Relaxed point defects in ScInP2O8 (I-4m2)

Each is one defect in a periodic cell, named by the atoms that it adds and removes. Nearby atoms may have rearranged, and its site needn't be the most stable one. Unless it was free, the lattice is the bulk crystal's, which may come from another functional.

O in place of one Sc atom (In8O65P16Sc7, charge -1), loosely relaxed in r2SCAN:
96
Lattice="6.6422 -6.6422 5.8467 6.6422 6.6422 5.8467 -6.6422 -6.6422 5.8467" pbc="T T T"
O 0.159 -1.445 2.31
Sc 3.32 -3.293 2.928
P -0.008 -0.198 3.055
O 1.232 -3.499 3.442
O -1.199 -3.404 3.437
O 1.175 0.224 3.894
P 0.021 -3.374 4.372
In 3.35 0.029 4.391
O 3.346 -4.479 4.839
O -3.316 -4.486 4.856
O 3.295 -2.129 4.869
O 3.318 2.178 4.858
O 0.071 -2.127 5.279
O -0.023 -4.53 5.398
P 3.322 -3.316 5.839
O 2.213 -6.614 6.332
O 4.512 -6.353 6.331
O 2.12 0.014 6.344
O 4.51 0.01 6.332
O -2.068 -6.661 6.385
O -4.482 -6.608 6.416
O 5.928 -6.523 6.559
O 2.153 -3.352 6.833
O -2.141 -3.281 6.817
O 4.491 -3.309 6.834
O 4.495 3.307 6.843
In 6.65 -3.301 7.225
In 6.655 3.305 7.244
P -3.289 -6.627 7.331
In 0.008 -3.303 7.299
P 3.317 0.005 7.316
P 3.29 -6.602 7.393
O 0.05 -7.817 7.721
O 6.337 -5.711 7.709
O -0.03 -1.171 7.728
O 0.053 -5.473 7.759
O 6.625 -1.188 7.806
O 6.615 1.16 7.761
O 3.453 -7.841 8.231
O -3.301 -7.816 8.332
O -3.236 -5.419 8.304
O 3.33 -1.205 8.255
O 3.322 1.207 8.268
O 3.302 -5.428 8.35
P 0.036 -6.655 8.735
Sc -3.298 -3.326 8.762
Sc 3.308 -3.271 8.779
P 6.602 0.003 8.776
Sc 3.341 3.275 8.771
O -1.19 -9.888 9.245
O 1.213 -9.904 9.234
O -1.191 -3.364 9.233
O 5.443 -3.405 9.216
O 7.827 -3.422 9.206
O 1.206 -3.333 9.251
O 1.195 -0.01 9.617
O -1.141 -6.66 9.714
O 1.223 -6.68 9.704
O 5.419 0.015 9.755
O 7.787 0.027 9.767
O 5.452 -6.702 9.855
P 0.014 -9.891 10.218
P 0.001 -3.358 10.228
P 6.636 -3.354 10.192
In 9.973 0.027 10.161
In 3.311 -6.637 10.291
In 3.149 0.008 10.312
O 3.312 -8.784 10.682
O 3.332 -4.486 10.723
O 3.343 -2.141 10.694
O 9.987 -2.107 10.719
O 0.018 -8.65 11.148
O 0.021 -4.621 11.125
O 6.654 -2.122 11.106
O 0.022 -11.033 11.201
O 6.616 -4.512 11.208
O -0.026 -2.221 11.213
P 3.324 -9.952 11.683
Sc -0.015 -6.634 11.677
P 3.33 -3.303 11.699
P 9.971 -3.293 11.696
Sc 6.593 0.002 11.662
Sc 6.64 -6.628 11.776
O 4.486 -6.655 12.213
O 2.09 -6.637 12.174
O 2.161 -9.953 12.682
O 2.162 -3.302 12.687
O 4.504 -3.288 12.686
O 8.79 -3.285 12.676
In 6.645 -3.332 13.144
P 3.276 -6.64 13.156
O 6.598 -5.469 13.599
O 3.231 -7.845 14.105
O 3.265 -5.425 14.091
P 6.598 -6.649 14.64
O 5.356 -6.667 15.473

O in place of one Sc atom (In8O65P16Sc7, charge -3), loosely relaxed in r2SCAN:
96
Lattice="6.6422 -6.6422 5.8467 6.6422 6.6422 5.8467 -6.6422 -6.6422 5.8467" pbc="T T T"
O 0.147 -1.309 2.152
O -1.208 -3.384 3.401
O 1.221 -3.422 3.44
O 1.14 -0.148 4.049
P -0.006 -3.374 4.358
In 3.242 -0.011 4.373
O -3.343 -4.493 4.843
O 3.319 -2.172 4.837
O 3.349 -4.526 4.866
O 3.312 2.159 4.853
O -0.018 -4.563 5.343
O -0.046 -2.183 5.326
P 3.317 -3.336 5.831
Sc -0.001 -0.019 5.796
Sc 6.616 -0.01 5.838
P 3.34 3.335 5.836
O 2.111 -6.701 6.301
O -4.444 -6.65 6.348
O 4.504 -0.004 6.315
O -2.045 -6.643 6.368
O 2.118 -0.014 6.389
O 4.477 -6.702 6.468
O -2.163 -3.349 6.823
O 2.133 -3.328 6.803
O 4.473 -3.301 6.833
O 4.491 3.301 6.847
In 6.617 -3.498 7.214
In 6.646 3.421 7.234
P -3.28 -6.652 7.299
O 5.696 -5.889 7.313
In -0.014 -3.312 7.291
P 3.331 -0.008 7.317
P 3.215 -6.661 7.363
O -0.055 -1.184 7.698
O 0.017 -7.822 7.77
O 0.032 -5.476 7.767
O 6.612 -1.196 7.755
O 6.631 1.173 7.761
O 7.236 -5.264 8.25
O -3.275 -7.861 8.27
O 3.222 -7.854 8.326
O -3.261 -5.458 8.291
O 3.169 -5.439 8.275
O 3.369 -1.216 8.267
O 3.358 1.203 8.263
P 6.633 -6.63 8.694
P 6.623 -0.016 8.743
P -0.004 -6.648 8.761
Sc -3.326 -3.332 8.758
Sc 3.319 -3.308 8.755
Sc 3.317 3.293 8.767
O -1.205 -9.924 9.215
O 1.201 -9.913 9.209
O -1.198 -3.385 9.221
O 1.203 -3.355 9.229
O 5.481 -3.335 9.216
O 7.911 -3.1 9.332
O 1.232 -0.015 9.528
O -1.195 -6.645 9.724
O 5.441 -0.006 9.734
O 7.808 -0.02 9.733
O 1.167 -6.652 9.755
O 5.468 -6.59 9.774
P 0 -9.919 10.194
In 3.338 -6.646 10.245
P -0.002 -3.365 10.212
P 6.672 -3.277 10.199
In 10.053 -0.008 10.226
In 3.179 -0.007 10.277
O 3.328 -8.797 10.703
O 3.321 -4.502 10.68
O 3.344 -2.165 10.684
O 10.052 -2.132 10.706
O 0.022 -11.095 11.128
O -0.014 -8.693 11.13
O 0.002 -4.602 11.139
O 6.701 -4.489 11.142
O -0.016 -2.197 11.156
O 6.553 -2.109 11.206
P 3.304 -9.972 11.688
P 3.321 -3.334 11.675
Sc 6.614 -0.013 11.656
O 2.098 -6.651 12.176
O 4.485 -6.633 12.183
O 8.794 -3.28 12.65
O 2.138 -9.947 12.677
O 4.492 -3.354 12.661
O 2.153 -3.339 12.662
P 3.291 -6.646 13.149
In 6.64 -3.349 13.125
O 6.611 -5.468 13.539
O 3.295 -7.854 14.094
O 3.27 -5.44 14.101
P 6.616 -6.644 14.576
Sc 3.317 -3.322 14.599
O 5.392 -6.627 15.438

O in place of one Sc atom (In8O65P16Sc7, charge -5), loosely relaxed in r2SCAN:
96
Lattice="6.6422 -6.6422 5.8467 6.6422 6.6422 5.8467 -6.6422 -6.6422 5.8467" pbc="T T T"
O 0.15 -1.152 2.087
O -1.212 -3.313 3.408
O 1.209 -3.338 3.464
O 1.158 -0.297 4.161
P -0.019 -3.349 4.38
In 3.217 -0.012 4.35
O -3.32 -4.474 4.815
O 3.29 -4.498 4.833
O 3.37 -2.156 4.823
O 3.276 2.115 4.851
O -0.034 -4.568 5.326
O -0.076 -2.22 5.41
P 3.321 -3.323 5.813
Sc 0.034 -0.062 5.839
P 3.333 3.31 5.812
Sc 6.637 -0.04 5.856
O 4.292 -6.732 6.198
O -2.042 -6.718 6.299
O -4.411 -6.566 6.331
O 4.527 0.02 6.329
O 1.947 -6.735 6.38
O 2.144 -0.027 6.431
O -2.198 -3.318 6.816
O 2.136 -3.273 6.785
O 4.485 -3.332 6.801
O 4.494 3.283 6.813
In 6.584 -4.058 7.231
P 3.221 -6.655 7.254
P -3.241 -6.648 7.274
In -0.036 -3.336 7.314
P 3.365 -0.003 7.33
In 6.639 3.562 7.256
O -0.012 -1.201 7.727
O 6.632 -1.092 7.745
O -0.053 -7.845 7.795
O -0.041 -5.49 7.788
O 6.656 1.286 7.777
O 5.541 -5.701 7.918
O -3.292 -7.87 8.226
O 3.073 -5.436 8.201
O 3.325 -7.833 8.274
O -3.038 -5.475 8.253
O 3.411 -1.211 8.284
O 3.371 1.215 8.272
O 7.725 -5.324 8.452
P 6.655 -6.488 8.734
Sc 9.863 -3.39 8.736
Sc 3.347 -3.345 8.717
P 6.635 0.068 8.725
P -0.024 -6.67 8.777
O -1.213 -9.945 9.193
O 1.197 -9.916 9.193
O -1.216 -3.393 9.22
O 1.195 -3.373 9.212
O 5.472 -3.272 9.228
O 7.9 -2.979 9.355
O 1.235 -0.024 9.565
O 1.176 -6.679 9.731
O 7.807 0.038 9.74
O 5.45 0.057 9.716
O -1.193 -6.68 9.772
O 5.546 -6.711 9.966
P -0.009 -9.924 10.183
In 3.42 -6.635 10.174
P -0.011 -3.392 10.201
P 6.666 -3.222 10.191
In 10.006 -0.037 10.186
In 3.212 -0.001 10.257
O 10.03 -2.197 10.648
O 3.287 -8.782 10.694
O 3.32 -4.507 10.656
O 3.313 -2.172 10.679
O 0.002 -11.163 11.041
O -0.018 -8.725 11.112
O 0.003 -4.621 11.117
O 6.72 -4.45 11.125
O -0.012 -2.211 11.135
O 6.52 -2.081 11.232
P 3.277 -9.963 11.673
P 3.305 -3.343 11.66
Sc 6.619 -0.01 11.658
O 2.114 -6.627 12.131
O 4.5 -6.627 12.232
O 2.093 -9.994 12.637
O 4.475 -3.375 12.647
O 2.137 -3.349 12.648
O 8.8 -3.275 12.645
P 3.277 -6.645 13.137
In 6.634 -3.354 13.108
O 6.67 -5.465 13.547
O 3.239 -7.86 14.075
O 3.228 -5.438 14.095
P 6.635 -6.646 14.581
Sc 3.309 -3.326 14.596
Sc 9.958 -3.311 14.594
O 5.375 -6.619 15.375

O in place of one Sc atom (In8O65P16Sc7, charge -2, atomic moments summing to 0.9 μB), loosely relaxed in r2SCAN:
96
Lattice="6.6422 -6.6422 5.8467 6.6422 6.6422 5.8467 -6.6422 -6.6422 5.8467" pbc="T T T"
O 0.111 -1.211 2.143
P 0.112 0.024 3.005
O 1.224 -3.361 3.433
O -1.194 -3.342 3.4
O 1.227 -0.096 4.085
P 0.003 -3.341 4.366
In 3.346 -0.012 4.406
O -3.315 -4.494 4.851
O 3.324 -4.531 4.866
O 3.351 -2.174 4.867
O 3.324 2.146 4.871
O -0.008 -4.541 5.332
O -0.02 -2.153 5.342
P 3.332 -3.351 5.846
P -3.316 -3.326 5.843
Sc 0.016 -0.003 5.883
O 4.318 -6.746 6.233
O 2.032 -6.681 6.345
O 4.518 0 6.345
O -4.459 -6.656 6.381
O -2.062 -6.64 6.397
O 2.129 -0.013 6.409
O 5.576 -6.448 6.621
O 4.496 -3.354 6.846
O -2.142 -3.341 6.827
O 2.153 -3.332 6.826
O 4.492 3.333 6.843
P -3.293 -6.649 7.328
In 6.665 -3.43 7.263
In 0 -3.303 7.307
P 3.336 -0.005 7.34
In 6.657 3.439 7.254
P 3.135 -6.664 7.364
O -0.052 -1.171 7.728
O 0.006 -7.818 7.777
O 0.019 -5.462 7.764
O 6.622 -1.18 7.763
O 6.636 1.188 7.776
O 6.978 -5.334 8.123
O 3.316 -5.443 8.229
O -3.273 -7.855 8.305
O 3.295 -7.855 8.284
O -3.28 -5.452 8.315
O 3.373 -1.213 8.287
O 3.364 1.203 8.285
Sc -3.309 -9.951 8.761
P 0.017 -6.636 8.754
Sc -3.315 -3.349 8.766
Sc 3.33 -3.278 8.774
P 6.608 -0.001 8.75
Sc 3.324 3.269 8.778
O -1.197 -9.923 9.238
O 1.209 -9.924 9.238
O -1.198 -3.375 9.24
O 1.209 -3.348 9.241
O 5.46 -3.309 9.25
O 7.883 -3.176 9.3
O 1.2 -0.001 9.58
O -1.154 -6.628 9.744
O 1.22 -6.63 9.705
O 5.432 0 9.743
O 7.792 -0.012 9.747
O 5.511 -6.596 9.796
In 9.944 -0.017 10.101
P 0.006 -9.909 10.222
In 3.379 -6.645 10.245
P 0.004 -3.362 10.224
P 6.662 -3.289 10.215
In 3.151 -0.005 10.305
O 3.342 -8.794 10.699
O 3.323 -4.498 10.683
O 3.343 -2.156 10.697
O 9.979 -2.145 10.693
O 0.007 -8.664 11.129
O 0.017 -4.602 11.143
O 0.007 -11.066 11.186
O 6.69 -4.497 11.165
O -0.014 -2.198 11.179
O 6.594 -2.109 11.207
Sc 0.003 -6.636 11.689
P 3.324 -3.329 11.683
P 9.971 -3.311 11.688
Sc 6.564 -0.003 11.66
O 2.107 -6.647 12.142
O 4.502 -6.63 12.176
O 2.161 -9.952 12.68
O 2.157 -3.327 12.673
O 4.498 -3.345 12.667
O 8.795 -3.299 12.674
P 3.291 -6.642 13.117
In 6.643 -3.339 13.148
O 6.609 -5.465 13.567
O 3.271 -7.857 14.056
O 3.247 -5.432 14.063
P 6.594 -6.636 14.614
O 5.348 -6.621 15.441

O in place of one Sc atom (In8O65P16Sc7, charge -4, atomic moments summing to 0.9 μB), loosely relaxed in r2SCAN:
96
Lattice="6.6422 -6.6422 5.8467 6.6422 6.6422 5.8467 -6.6422 -6.6422 5.8467" pbc="T T T"
O 0.108 -1.204 2.111
O -1.217 -3.355 3.392
O 1.204 -3.369 3.438
O 1.164 -0.256 4.1
P -0.022 -3.359 4.359
In 3.246 -0.022 4.373
O -3.339 -4.485 4.832
O 3.299 -4.513 4.845
O 3.339 -2.168 4.828
O 3.283 2.128 4.85
O -0.028 -4.561 5.327
O -0.082 -2.196 5.353
P 3.31 -3.334 5.819
Sc 0.022 -0.032 5.808
P 3.335 3.314 5.82
Sc 6.631 -0.029 5.854
O 4.314 -6.755 6.279
O -2.06 -6.67 6.325
O 4.518 0.003 6.332
O 1.95 -6.714 6.38
O -4.442 -6.61 6.354
O 2.135 -0.029 6.411
O -2.178 -3.341 6.819
O 2.127 -3.305 6.795
O 4.47 -3.312 6.814
O 4.492 3.276 6.824
In 6.611 -3.7 7.227
In 6.641 3.497 7.243
P -3.267 -6.654 7.291
P 3.195 -6.68 7.281
In -0.027 -3.325 7.296
P 3.348 -0.012 7.331
O 5.76 -5.667 7.629
O -0.032 -1.194 7.699
O 6.621 -1.171 7.748
O -0.056 -7.837 7.792
O -0.037 -5.481 7.789
O 6.652 1.209 7.764
O -3.274 -7.875 8.245
O 3.17 -5.457 8.232
O 3.272 -7.853 8.299
O -3.157 -5.471 8.283
O 3.388 -1.222 8.279
O 3.358 1.203 8.273
O 7.564 -5.245 8.443
P 6.67 -6.532 8.71
Sc 3.327 -3.334 8.734
P 6.633 0.006 8.73
P -0.029 -6.661 8.774
Sc 9.926 -3.346 8.755
Sc 3.313 3.312 8.752
O -1.211 -9.946 9.214
O 1.196 -9.907 9.201
O -1.206 -3.388 9.223
O 1.199 -3.37 9.217
O 5.49 -3.326 9.222
O 7.913 -2.989 9.357
O 1.232 -0.034 9.543
O 1.167 -6.671 9.736
O 5.447 0.015 9.718
O 7.809 -0.006 9.736
O -1.197 -6.667 9.769
O 5.526 -6.58 9.857
P -0.004 -9.932 10.193
In 3.379 -6.642 10.197
P -0.004 -3.382 10.207
P 6.68 -3.242 10.201
In 10.033 -0.03 10.217
In 3.19 -0.007 10.272
O 3.315 -8.789 10.699
O 3.31 -4.507 10.665
O 3.335 -2.172 10.682
O 10.041 -2.178 10.669
O 0.027 -11.138 11.088
O -0.017 -8.725 11.139
O 0.006 -4.613 11.131
O 6.743 -4.462 11.14
O -0.008 -2.205 11.142
O 6.511 -2.095 11.226
P 3.293 -9.967 11.681
P 3.312 -3.343 11.666
Sc 6.599 -0.011 11.658
O 2.109 -6.649 12.148
O 4.494 -6.627 12.194
O 8.799 -3.274 12.647
O 2.122 -9.962 12.664
O 4.482 -3.381 12.653
O 2.143 -3.341 12.654
P 3.288 -6.648 13.137
In 6.635 -3.349 13.121
O 6.654 -5.468 13.537
O 3.279 -7.86 14.079
O 3.246 -5.442 14.093
P 6.627 -6.649 14.569
Sc 3.311 -3.332 14.596
O 5.381 -6.622 15.387

O in place of one P atom (In8O65P15Sc8, charge +1), loosely relaxed in r2SCAN:
96
Lattice="6.6422 -6.6422 5.8467 6.6422 6.6422 5.8467 -6.6422 -6.6422 5.8467" pbc="T T T"
O -0.007 -1.155 1.881
O -1.198 -3.311 3.413
O 1.198 -3.312 3.412
O 1.092 0.004 3.85
P 0.001 -3.31 4.385
In 3.421 0 4.373
O -3.306 -4.498 4.852
O 3.307 -4.497 4.852
O 3.318 -2.146 4.858
O 3.311 2.148 4.857
O -0.001 -4.512 5.345
O 0.004 -2.105 5.341
Sc -0.001 -6.643 5.848
P -3.314 -3.326 5.846
P 3.314 -3.326 5.847
Sc 6.645 0.002 5.85
Sc 0 -0.003 5.878
O -4.527 -6.632 6.347
O 4.523 -6.632 6.342
O 2.128 0 6.254
O 4.532 0.002 6.346
O -2.123 -6.643 6.36
O 2.12 -6.645 6.356
O -2.142 -3.33 6.841
O 2.142 -3.33 6.84
O 4.493 -3.324 6.835
O 4.492 3.321 6.834
P -3.331 -6.64 7.312
P 3.328 -6.64 7.308
In 0 -3.318 7.315
In 6.642 -3.231 7.323
P 3.309 0.001 7.278
In 6.643 3.239 7.329
O 0.001 -7.823 7.783
O 6.637 -5.55 7.811
O 0.001 -5.463 7.782
O 0.002 -1.172 7.778
O 6.643 -1.159 7.784
O 6.644 1.166 7.784
O 3.283 -1.197 8.239
O 3.283 1.199 8.239
O -3.337 -7.836 8.29
O 3.335 -7.837 8.284
O -3.329 -5.446 8.293
O 3.326 -5.445 8.286
P 0.002 -6.643 8.759
O 6.642 -6.636 8.782
Sc -3.318 -3.318 8.769
Sc 3.319 -3.318 8.769
P 0.001 0.001 8.771
P 6.642 0.003 8.783
Sc 3.319 3.319 8.77
O 7.838 -3.333 9.249
O -1.198 -9.999 9.302
O 1.198 -9.999 9.303
O -1.198 -3.292 9.3
O 1.199 -3.29 9.3
O 5.448 -3.337 9.251
O 5.528 -6.638 9.735
O -1.159 -6.642 9.761
O 1.163 -6.642 9.759
O 1.172 0.003 9.762
O 5.462 0.002 9.76
O 7.822 0.002 9.762
In 3.228 -6.642 10.214
P 6.643 -3.336 10.228
In 3.316 0.002 10.227
In 9.967 0.002 10.226
P 0 -9.974 10.264
P 0 -3.312 10.26
O 3.325 -8.789 10.705
O 3.33 -4.493 10.704
O 3.335 -2.142 10.699
O 9.951 -2.144 10.699
O 0.001 -8.753 11.198
O 0 -4.524 11.203
O 6.647 -4.539 11.186
O 6.642 -2.132 11.185
O -0.001 -11.156 11.285
O -0.001 -2.119 11.267
P 3.33 -3.315 11.693
P 9.955 -3.316 11.693
O 4.518 -6.642 12.107
O 2.115 -6.641 12.189
O 2.15 -9.969 12.682
O 2.151 -3.319 12.681
O 4.502 -3.308 12.688
O 8.784 -3.308 12.688
P 3.334 -6.641 13.126
In 6.643 -3.326 13.162
O 6.645 -5.471 13.621
O 3.356 -7.839 14.086
O 3.357 -5.443 14.086
Sc 3.323 -3.323 14.617
O 5.47 -6.639 15.606
Sc 6.64 -6.643 17.519

O in place of one P atom (In8O65P15Sc8, charge -1), loosely relaxed in r2SCAN:
96
Lattice="6.6422 -6.6422 5.8467 6.6422 6.6422 5.8467 -6.6422 -6.6422 5.8467" pbc="T T T"
Sc -0.001 -0.006 0.044
O 0 -1.173 1.959
Sc 3.316 -3.315 2.918
O -1.184 -3.315 3.408
O 1.214 -3.313 3.424
O 1.175 0.024 3.919
P 0.01 -3.304 4.376
In 3.303 0.019 4.38
O -3.245 -4.504 4.798
O 3.295 -4.5 4.841
O 3.306 -2.145 4.843
O 3.3 2.147 4.866
O 0.011 -4.514 5.338
O 0.008 -2.119 5.342
Sc -0.007 -6.547 5.835
P -3.263 -3.326 5.789
P 3.306 -3.322 5.833
Sc 6.641 -0.012 5.845
O -2.109 -6.652 6.339
O 2.104 -6.64 6.338
O 4.508 -6.627 6.349
O 2.118 -0.023 6.345
O 4.518 0.01 6.334
O -4.511 -6.627 6.352
O -2.098 -3.326 6.787
O 2.128 -3.321 6.82
O 4.483 -3.331 6.801
O 4.49 3.314 6.826
P -3.31 -6.643 7.309
P 3.306 -6.636 7.305
In 0.005 -3.322 7.322
P 3.317 0.001 7.299
In 6.636 3.33 7.307
In 6.667 -3.304 7.387
O 0.002 -7.836 7.719
O 6.627 -1.106 7.744
O 0.001 -5.485 7.774
O 6.631 -5.478 7.774
O 0.004 -1.224 7.826
O 6.651 1.221 7.804
O -3.33 -7.845 8.268
O 3.319 -7.838 8.26
O -3.278 -5.448 8.267
O 3.286 -5.442 8.271
O 3.313 -1.191 8.268
O 3.306 1.206 8.254
P 0.001 -6.682 8.746
Sc 3.329 3.327 8.743
P 6.64 -6.623 8.786
Sc 3.325 -3.312 8.767
P 0.003 -0.076 8.841
P 6.638 0.025 8.763
O 8.019 -3.2 8.979
O 5.34 -3.176 9.084
O -1.196 -9.961 9.293
O 1.207 -9.961 9.297
O -1.191 -3.343 9.277
O 1.208 -3.343 9.285
O -1.174 -6.691 9.732
O 1.175 -6.688 9.733
O 5.464 -6.622 9.766
O 1.179 -0.089 9.826
O 5.467 0.024 9.763
O 7.804 -0.002 9.771
In 3.338 -6.631 10.232
P 0.002 -3.35 10.239
In 3.32 -0.007 10.224
In 9.962 -0.014 10.223
P 0.005 -9.978 10.265
O 6.568 -3.213 10.324
O 3.389 -8.787 10.65
O 3.339 -4.489 10.715
O 3.302 -2.135 10.718
O 9.97 -2.133 10.709
O 6.535 -2.206 11.121
O -0.002 -11.191 11.2
O -0.001 -8.776 11.222
O -0.001 -4.562 11.185
O 0 -2.161 11.222
O 6.58 -4.648 11.545
Sc 6.637 -6.627 11.736
P 3.316 -3.313 11.7
P 9.948 -3.313 11.684
O 4.521 -6.654 12.195
O 2.122 -6.635 12.18
O 2.185 -9.981 12.564
O 2.126 -3.334 12.675
O 4.465 -3.273 12.712
O 8.789 -3.273 12.688
P 3.323 -6.636 13.149
In 6.633 -3.388 13.202
O 6.652 -5.521 13.762
O 3.337 -7.828 14.11
O 3.322 -5.434 14.113
Sc 3.302 -9.955 14.576
O 5.466 -6.726 15.669

O in place of one P atom (In8O65P15Sc8, charge -3), loosely relaxed in r2SCAN:
96
Lattice="6.6422 -6.6422 5.8467 6.6422 6.6422 5.8467 -6.6422 -6.6422 5.8467" pbc="T T T"
O -0.017 -1.17 1.928
O -1.154 -3.328 3.402
O 1.244 -3.336 3.429
O 1.206 -0.049 3.859
P 0.035 -3.342 4.386
In 3.305 0.024 4.383
O -3.217 -4.503 4.759
O 3.353 -2.148 4.848
O 3.343 -4.505 4.861
O 3.36 2.13 4.915
O 0.018 -4.561 5.328
O 0.032 -2.162 5.351
P -3.251 -3.33 5.76
P 3.348 -3.321 5.842
P 3.345 3.338 5.838
Sc 6.627 -6.627 5.894
O -2.146 -6.627 6.316
O 2.109 -6.641 6.339
O 2.164 -0.074 6.32
O -4.539 -6.607 6.384
O 4.507 -6.619 6.359
O 4.556 -0.015 6.37
O -2.1 -3.336 6.761
O 2.15 -3.316 6.809
O 4.511 -3.317 6.833
O 4.524 3.331 6.844
P -3.32 -6.648 7.312
P 3.304 -6.623 7.307
In -0.015 -3.343 7.302
P 3.33 -0.001 7.297
In 6.66 3.335 7.307
In 6.729 -3.288 7.504
O 6.703 -1.087 7.721
O 0.016 -7.854 7.77
O -0.007 -5.496 7.78
O 6.576 -5.472 7.798
O 6.681 1.229 7.766
O 0.022 -1.242 7.869
O -3.311 -7.869 8.243
O 3.292 1.218 8.226
O 3.324 -7.817 8.27
O -3.265 -5.472 8.286
O 3.296 -5.421 8.266
O 3.275 -1.17 8.291
Sc 3.276 -3.283 8.745
Sc 9.835 -3.326 8.72
P 6.661 0.045 8.743
P 0.006 -6.683 8.754
P 6.639 -6.64 8.791
P -0.004 -0.092 8.875
O 8.043 -3.313 9.053
O 5.257 -2.797 9.111
O -1.183 -9.951 9.264
O 1.231 -9.963 9.289
O -1.181 -3.354 9.27
O 1.212 -3.358 9.274
O -1.168 -6.69 9.75
O 1.187 -6.667 9.742
O 7.818 0.025 9.749
O 5.458 0.062 9.69
O 5.466 -6.661 9.765
O 1.177 -0.106 9.867
P 0.016 -9.981 10.235
In 3.357 -6.628 10.232
P 0.001 -3.361 10.229
In 3.318 0.002 10.224
In 9.954 -0.03 10.228
O 5.763 -3.119 10.391
O 3.419 -8.783 10.629
O 3.355 -4.477 10.678
O 3.239 -2.123 10.749
O 10.024 -2.13 10.714
O -0.015 -11.199 11.172
O 0.007 -8.783 11.208
O 0.01 -4.571 11.176
O 0.021 -2.174 11.217
O 6.373 -2.017 11.188
O 6.846 -4.784 11.517
Sc 0.015 -6.673 11.674
P 3.321 -3.322 11.694
Sc 6.603 -0.056 11.657
Sc 6.67 -6.567 11.781
O 2.135 -6.605 12.167
O 4.519 -6.632 12.203
O 2.174 -9.993 12.485
O 2.138 -3.38 12.68
O 4.459 -3.328 12.717
O 8.839 -3.219 12.696
In 6.666 -3.403 12.992
P 3.324 -6.629 13.15
O 6.62 -5.511 13.861
O 3.314 -7.827 14.093
O 3.326 -5.441 14.133
Sc 3.367 -3.328 14.617
Sc 9.97 -3.303 14.578
O 5.457 -6.785 15.708

O in place of one P atom (In8O65P15Sc8, charge -5), loosely relaxed in r2SCAN:
96
Lattice="6.6422 -6.6422 5.8467 6.6422 6.6422 5.8467 -6.6422 -6.6422 5.8467" pbc="T T T"
O -0.007 -1.18 1.868
P 0.03 -0.064 2.923
O -1.155 -3.343 3.387
O 1.234 -3.311 3.418
O 1.21 -0.165 3.9
P 0.029 -3.334 4.369
In 3.332 0.017 4.368
O -3.281 -4.495 4.732
O 3.299 -4.512 4.754
O 3.364 -2.156 4.759
O 3.386 2.142 4.846
O 0.05 -4.536 5.323
O -0.008 -2.138 5.323
P -3.279 -3.314 5.734
P 3.325 -3.336 5.763
P 3.433 3.31 5.827
Sc 6.634 -6.5 5.877
Sc 6.651 -0.173 5.883
O 2.154 -6.662 6.242
O -4.537 -6.642 6.34
O -2.154 -6.569 6.301
O 2.134 -0.106 6.318
O 4.519 0.033 6.337
O 4.55 -6.493 6.392
O 4.449 -3.356 6.746
O -2.054 -3.345 6.672
O 2.077 -3.292 6.664
O 4.58 3.185 6.866
P -3.327 -6.625 7.282
P 3.3 -6.637 7.26
In 0.004 -3.36 7.267
P 3.317 -0.008 7.284
In 6.681 3.304 7.264
O 6.769 1.183 7.677
O 0.018 -5.483 7.788
O -0.038 -1.23 7.813
O 6.461 -1.167 7.844
O -0.111 -7.833 7.86
O 6.745 -5.446 7.927
O 3.361 -7.861 8.179
O -3.251 -7.822 8.236
O 3.072 -5.491 8.24
O 3.214 1.194 8.218
O -3.34 -5.444 8.253
O 3.365 -1.188 8.263
Sc -3.277 -3.312 8.581
Sc 3.253 -3.318 8.589
P 6.591 0.052 8.723
Sc 3.333 3.315 8.713
P -0.022 -6.646 8.793
P -0.007 -0.075 8.818
O -1.19 -10.044 9.164
O 1.215 -9.965 9.187
O -1.185 -3.364 9.222
O 1.179 -3.331 9.197
O 8.359 -2.885 9.209
O 4.746 -3.995 9.407
In 6.609 -3.577 9.478
O 5.398 0.356 9.635
O 5.481 -6.764 9.73
O 7.771 0.028 9.716
O 1.167 -6.681 9.766
O -1.192 -6.557 9.787
O 1.187 -0.106 9.779
P 0.007 -9.987 10.175
In 3.341 -6.564 10.173
P 0.003 -3.347 10.195
In 9.921 -0.056 10.181
In 3.339 -0.026 10.207
O 3.411 -8.777 10.578
O 3.196 -2.183 10.666
O 5.947 -1.793 10.747
O 10.264 -2.089 10.837
O 0.037 -11.236 11.029
O -0.061 -8.738 11.012
O 2.883 -4.615 10.953
O 0.025 -4.547 11.145
O 0.005 -2.143 11.151
O 6.768 -4.73 11.302
O 7.188 -2.056 11.492
Sc 6.651 -6.608 11.707
P 3.225 -3.336 11.671
Sc 6.624 -0.094 11.657
O 4.502 -6.587 12.111
O 2.111 -6.854 12.214
O 2.213 -9.954 12.523
O 4.461 -3.362 12.586
O 8.91 -3.326 12.668
O 2.141 -3.131 12.77
In 6.673 -3.445 13.016
P 3.332 -6.656 13.105
O 6.653 -5.537 13.711
O 3.258 -5.43 14.028
O 3.531 -7.799 14.101
Sc 3.373 -3.313 14.567
O 5.461 -6.683 15.652
